Relaxed crystal structures

BeMo2O4 (Fd-3m), relaxed in r2SCAN:
{"group": "Fd-3m", "origin": 2, "cell": {"a": 8.095}, "sites": [["Be", "8a", 0.125, 0.125, 0.125], ["Mo", "16d", 0.5, 0.5, 0.5], ["O", "32e", 0.24, 0.24, 0.24]]}
